Relaxed crystal structures

NdGaSi (I41md), relaxed in r2SCAN:
{"group": "I4_1md", "cell": {"a": 4.211, "c": 14.266}, "sites": [["Nd", "4a", 0, 0, 0], ["Ga", "4a", 0, 0, 0.4169], ["Si", "4a", 0, 0, 0.5832]]}

CaGaSi (I41md), relaxed in r2SCAN:
{"group": "I4_1md", "cell": {"a": 4.197, "c": 14.375}, "sites": [["Ca", "4a", 0, 0, 0], ["Ga", "4a", 0, 0, 0.417], ["Si", "4a", 0, 0, 0.5828]]}

CaBeSi (I41md), relaxed in r2SCAN:
{"group": "I4_1md", "cell": {"a": 4.043, "c": 13.75}, "sites": [["Ca", "4a", 0, 0, 0], ["Be", "4a", 0, 0, 0.4155], ["Si", "4a", 0, 0, 0.5843]]}

AcCuSi (I41md), relaxed in r2SCAN:
{"group": "I4_1md", "cell": {"a": 4.349, "c": 14.71}, "sites": [["Ac", "4a", 0, 0, 0], ["Cu", "4a", 0, 0, 0.5872], ["Si", "4a", 0, 0, 0.4186]]}

AcPdSi (I41md), relaxed in r2SCAN:
{"group": "I4_1md", "cell": {"a": 4.397, "c": 14.932}, "sites": [["Ac", "4a", 0, 0, 0], ["Pd", "4a", 0, 0, 0.587], ["Si", "4a", 0, 0, 0.4193]]}

AcIrSi (I41md), relaxed in r2SCAN:
{"group": "I4_1md", "cell": {"a": 4.435, "c": 14.149}, "sites": [["Ac", "4a", 0, 0, 0], ["Ir", "4a", 0, 0, 0.59], ["Si", "4a", 0, 0, 0.4193]]}

AcBeSi (I41md), relaxed in r2SCAN:
{"group": "I4_1md", "cell": {"a": 4.342, "c": 14.285}, "sites": [["Ac", "4a", 0, 0, 0], ["Be", "4a", 0, 0, 0.5821], ["Si", "4a", 0, 0, 0.4177]]}

AcBeSi (I41md), relaxed in PBEsol:
{"group": "I4_1md", "cell": {"a": 4.272, "c": 14.108}, "sites": [["Ac", "4a", 0, 0, 0], ["Be", "4a", 0, 0, 0.5829], ["Si", "4a", 0, 0, 0.4176]]}

AcZnSi (I41md), relaxed in r2SCAN:
{"group": "I4_1md", "cell": {"a": 4.431, "c": 14.964}, "sites": [["Ac", "4a", 0, 0, 0], ["Zn", "4a", 0, 0, 0.5827], ["Si", "4a", 0, 0, 0.4168]]}

AcAgSi (I41md), relaxed in r2SCAN:
{"group": "I4_1md", "cell": {"a": 4.452, "c": 15.546}, "sites": [["Ac", "4a", 0, 0, 0], ["Ag", "4a", 0, 0, 0.5849], ["Si", "4a", 0, 0, 0.4177]]}

AcCuSi (P-6m2), relaxed in r2SCAN:
{"group": "P-6m2", "cell": {"a": 4.261, "c": 4.428}, "sites": [["Ac", "1a", 0, 0, 0], ["Cu", "1d", "1/3", "2/3", 0.5], ["Si", "1f", "2/3", "1/3", 0.5]]}
